Relaxed structures: Ir(001) on TiO2-ended BaTiO3(001) (cubic perovskite structure)

The metal film is strained to fit the substrate, and the learned potential PET-MAD placed it. DFT then relaxed the substrate's upper half and the film's two nearest planes, with the rest of the film rigid.

The substrate's slab alone (12 Ba, 36 O and 12 Ti atoms), relaxed in r2SCAN+rVV10:
60
Lattice="7.9648 0 0 0 7.9648 0 0 0 29.0552" pbc="T T F"
Ba 0.006 0.007 5.522
Ba 3.989 0.007 5.522
O 1.987 1.987 5.5
O 5.97 1.987 5.5
Ba 0.006 3.989 5.522
Ba 3.989 3.989 5.522
O 1.987 5.97 5.5
O 5.97 5.97 5.5
Ti 2.004 2.006 7.386
O 3.975 1.987 7.413
Ti 5.987 2.006 7.386
O 7.957 1.987 7.413
O 1.987 3.974 7.413
O 5.97 3.974 7.413
Ti 2.004 5.988 7.386
O 3.975 5.969 7.413
Ti 5.987 5.988 7.386
O 7.957 5.969 7.413
O 1.987 7.957 7.413
O 5.97 7.957 7.413
Ba 0 0 9.457
Ba 3.982 0 9.457
O 1.991 1.991 9.457
O 5.974 1.991 9.457
Ba 0 3.982 9.457
Ba 3.982 3.982 9.457
O 1.991 5.974 9.457
O 5.974 5.974 9.457
O 2.019 0.051 11.436
O 6.001 0.051 11.436
Ti 1.924 1.923 11.411
Ti 5.907 1.923 11.409
O 0.05 2.02 11.434
O 4.034 2.02 11.434
O 2.018 4.034 11.436
O 6 4.033 11.437
Ti 1.924 5.905 11.41
Ti 5.906 5.905 11.411
O 0.05 6.001 11.435
O 4.032 6.002 11.435
O 2.001 2.015 13.444
O 5.983 2.013 13.447
O 2.006 5.997 13.446
O 5.988 5.997 13.445
Ba 3.97 3.967 13.52
Ba 7.953 3.968 13.52
Ba 0.003 7.95 13.521
Ba 3.986 7.95 13.52
Ti 2.095 1.915 15.32
Ti 6.077 1.915 15.319
Ti 1.892 5.897 15.317
Ti 5.874 5.896 15.318
O 1.993 0.103 15.446
O 5.976 0.104 15.446
O 3.919 2.056 15.443
O 7.903 2.056 15.443
O 1.991 4.086 15.447
O 5.972 4.084 15.445
O 0.067 6.035 15.437
O 4.051 6.036 15.438

The substrate's slab alone (12 Ba, 36 O and 12 Ti atoms), relaxed in r2SCAN+rVV10:
60
Lattice="7.9648 0 0 0 7.9648 0 0 0 29.0552" pbc="T T F"
Ba 0.006 0.007 5.522
Ba 3.989 0.007 5.522
O 1.987 1.987 5.5
O 5.97 1.987 5.5
Ba 0.006 3.989 5.522
Ba 3.989 3.989 5.522
O 1.987 5.97 5.5
O 5.97 5.97 5.5
Ti 2.004 2.006 7.386
O 3.975 1.987 7.413
Ti 5.987 2.006 7.386
O 7.957 1.987 7.413
O 1.987 3.974 7.413
O 5.97 3.974 7.413
Ti 2.004 5.988 7.386
O 3.975 5.969 7.413
Ti 5.987 5.988 7.386
O 7.957 5.969 7.413
O 1.987 7.957 7.413
O 5.97 7.957 7.413
Ba 0 0 9.457
Ba 3.982 0 9.457
O 1.991 1.991 9.457
O 5.974 1.991 9.457
Ba 0 3.982 9.457
Ba 3.982 3.982 9.457
O 1.991 5.974 9.457
O 5.974 5.974 9.457
O 1.989 0.005 11.428
O 5.972 0.005 11.428
Ti 1.998 1.983 11.404
O 3.977 1.992 11.428
Ti 5.981 1.983 11.404
O 7.96 1.992 11.428
O 1.989 3.987 11.428
O 5.972 3.987 11.428
Ti 1.998 5.966 11.404
O 3.977 5.975 11.428
Ti 5.981 5.966 11.404
O 7.96 5.975 11.428
O 1.979 2.003 13.434
O 5.961 2.003 13.434
O 1.979 5.985 13.434
O 5.961 5.985 13.434
Ba 0.011 3.971 13.506
Ba 3.993 3.971 13.506
Ba 0.011 7.953 13.506
Ba 3.993 7.953 13.506
Ti 2.068 1.913 15.31
Ti 6.051 1.913 15.31
Ti 2.068 5.895 15.31
Ti 6.051 5.895 15.31
O 1.931 0.099 15.436
O 5.913 0.099 15.436
O 3.882 2.05 15.436
O 7.865 2.05 15.436
O 1.931 4.081 15.436
O 5.913 4.081 15.436
O 3.882 6.033 15.436
O 7.865 6.033 15.436

The strained film alone (36 Ir atoms), relaxed in r2SCAN+rVV10:
36
Lattice="7.9648 0 0 0 7.9648 0 0 0 29.0552" pbc="T T F"
Ir 1.828 0.071 17.771
Ir 4.483 0.071 17.771
Ir 7.138 0.071 17.771
Ir 1.828 2.726 17.771
Ir 4.483 2.726 17.771
Ir 7.138 2.726 17.771
Ir 1.828 5.381 17.771
Ir 4.483 5.381 17.771
Ir 7.138 5.381 17.771
Ir 0.501 1.398 19.631
Ir 3.156 1.398 19.631
Ir 5.811 1.398 19.631
Ir 0.501 4.053 19.631
Ir 3.156 4.053 19.631
Ir 5.811 4.053 19.631
Ir 0.501 6.708 19.631
Ir 3.156 6.708 19.631
Ir 5.811 6.708 19.631
Ir 1.829 0.072 21.602
Ir 4.484 0.072 21.602
Ir 7.139 0.072 21.602
Ir 1.829 2.727 21.602
Ir 4.484 2.727 21.602
Ir 7.139 2.727 21.602
Ir 1.829 5.381 21.602
Ir 4.484 5.381 21.602
Ir 7.139 5.381 21.602
Ir 0.502 1.399 23.519
Ir 3.157 1.399 23.519
Ir 5.812 1.399 23.519
Ir 0.502 4.054 23.519
Ir 3.157 4.054 23.519
Ir 5.812 4.054 23.519
Ir 0.502 6.709 23.519
Ir 3.157 6.709 23.519
Ir 5.812 6.709 23.519
